Relaxed crystal structures

Ta24W7Ge (Fm-3m), relaxed in r2SCAN:
{"group": "Fm-3m", "cell": {"a": 13.042}, "sites": [["Ta", "8c", 0.25, 0.25, 0.25], ["Ta", "24e", 0.2513, 0, 0], ["Ta", "32f", 0.1252, 0.1252, 0.1252], ["Ta", "32f", 0.3742, 0.3742, 0.3742], ["W", "4a", 0, 0, 0], ["W", "24d", 0, 0.25, 0.25], ["Ge", "4b", 0.5, 0.5, 0.5]]}

Ta24W7Pt (Fm-3m), relaxed in r2SCAN:
{"group": "Fm-3m", "cell": {"a": 13.036}, "sites": [["Ta", "8c", 0.25, 0.25, 0.25], ["Ta", "24e", 0.2493, 0, 0], ["Ta", "32f", 0.1252, 0.1252, 0.1252], ["Ta", "32f", 0.3743, 0.3743, 0.3743], ["W", "4a", 0, 0, 0], ["W", "24d", 0, 0.25, 0.25], ["Pt", "4b", 0.5, 0.5, 0.5]]}

Ta3Pt (Pm-3n), relaxed in r2SCAN:
{"group": "Pm-3n", "cell": {"a": 5.164}, "sites": [["Pt", "2a", 0, 0, 0], ["Ta", "6c", 0.25, 0, 0.5]]}

Ta24W7Fe (Fm-3m), relaxed in r2SCAN:
{"group": "Fm-3m", "cell": {"a": 13.017}, "sites": [["Ta", "8c", 0.25, 0.25, 0.25], ["Ta", "24e", 0.2488, 0, 0], ["Ta", "32f", 0.1256, 0.1256, 0.1256], ["Ta", "32f", 0.3765, 0.3765, 0.3765], ["W", "4a", 0, 0, 0], ["W", "24d", 0, 0.25, 0.25], ["Fe", "4b", 0.5, 0.5, 0.5]]}

Ta24W7Bi (Fm-3m), relaxed in r2SCAN:
{"group": "Fm-3m", "cell": {"a": 13.111}, "sites": [["Ta", "8c", 0.25, 0.25, 0.25], ["Ta", "24e", 0.2504, 0, 0], ["Ta", "32f", 0.1248, 0.1248, 0.1248], ["Ta", "32f", 0.3712, 0.3712, 0.3712], ["W", "4a", 0, 0, 0], ["W", "24d", 0, 0.25, 0.25], ["Bi", "4b", 0.5, 0.5, 0.5]]}

Ta31Bi (Fm-3m), no spin, relaxed in r2SCAN:
{"group": "Fm-3m", "cell": {"a": 13.267}, "sites": [["Ta", "8c", 0.25, 0.25, 0.25], ["Ta", "24e", 0.2472, 0, 0], ["Ta", "32f", 0.1252, 0.1252, 0.1252], ["Ta", "32f", 0.3711, 0.3711, 0.3711], ["Ta", "4a", 0, 0, 0], ["Ta", "24d", 0, 0.25, 0.25], ["Bi", "4b", 0.5, 0.5, 0.5]]}

Ta24W7Cu (Fm-3m), relaxed in r2SCAN:
{"group": "Fm-3m", "cell": {"a": 13.025}, "sites": [["Ta", "8c", 0.25, 0.25, 0.25], ["Ta", "24e", 0.249, 0, 0], ["Ta", "32f", 0.1257, 0.1257, 0.1257], ["Ta", "32f", 0.3752, 0.3752, 0.3752], ["W", "4a", 0, 0, 0], ["W", "24d", 0, 0.25, 0.25], ["Cu", "4b", 0.5, 0.5, 0.5]]}

ZrTa24W7 (Fm-3m), relaxed in r2SCAN:
{"group": "Fm-3m", "cell": {"a": 13.105}, "sites": [["Zr", "4a", 0, 0, 0], ["Ta", "8c", 0.25, 0.25, 0.25], ["Ta", "24e", 0.2486, 0, 0], ["Ta", "32f", 0.1279, 0.1279, 0.1279], ["Ta", "32f", 0.3755, 0.3755, 0.3755], ["W", "4b", 0.5, 0.5, 0.5], ["W", "24d", 0, 0.25, 0.25]]}

Ta24W7Ga (Fm-3m), relaxed in r2SCAN:
{"group": "Fm-3m", "cell": {"a": 13.043}, "sites": [["Ta", "8c", 0.25, 0.25, 0.25], ["Ta", "24e", 0.2508, 0, 0], ["Ta", "32f", 0.1253, 0.1253, 0.1253], ["Ta", "32f", 0.3742, 0.3742, 0.3742], ["W", "4a", 0, 0, 0], ["W", "24d", 0, 0.25, 0.25], ["Ga", "4b", 0.5, 0.5, 0.5]]}

Ta24W7Mo (Fm-3m), relaxed in r2SCAN:
{"group": "Fm-3m", "cell": {"a": 13.051}, "sites": [["Ta", "8c", 0.25, 0.25, 0.25], ["Ta", "24e", 0.249, 0, 0], ["Ta", "32f", 0.1251, 0.1251, 0.1251], ["Ta", "32f", 0.3753, 0.3753, 0.3753], ["W", "4a", 0, 0, 0], ["W", "24d", 0, 0.25, 0.25], ["Mo", "4b", 0.5, 0.5, 0.5]]}

Ta24NbW7 (Fm-3m), relaxed in r2SCAN:
{"group": "Fm-3m", "cell": {"a": 13.075}, "sites": [["Ta", "8c", 0.25, 0.25, 0.25], ["Ta", "24e", 0.2492, 0, 0], ["Ta", "32f", 0.1263, 0.1263, 0.1263], ["Ta", "32f", 0.3752, 0.3752, 0.3752], ["Nb", "4a", 0, 0, 0], ["W", "4b", 0.5, 0.5, 0.5], ["W", "24d", 0, 0.25, 0.25]]}
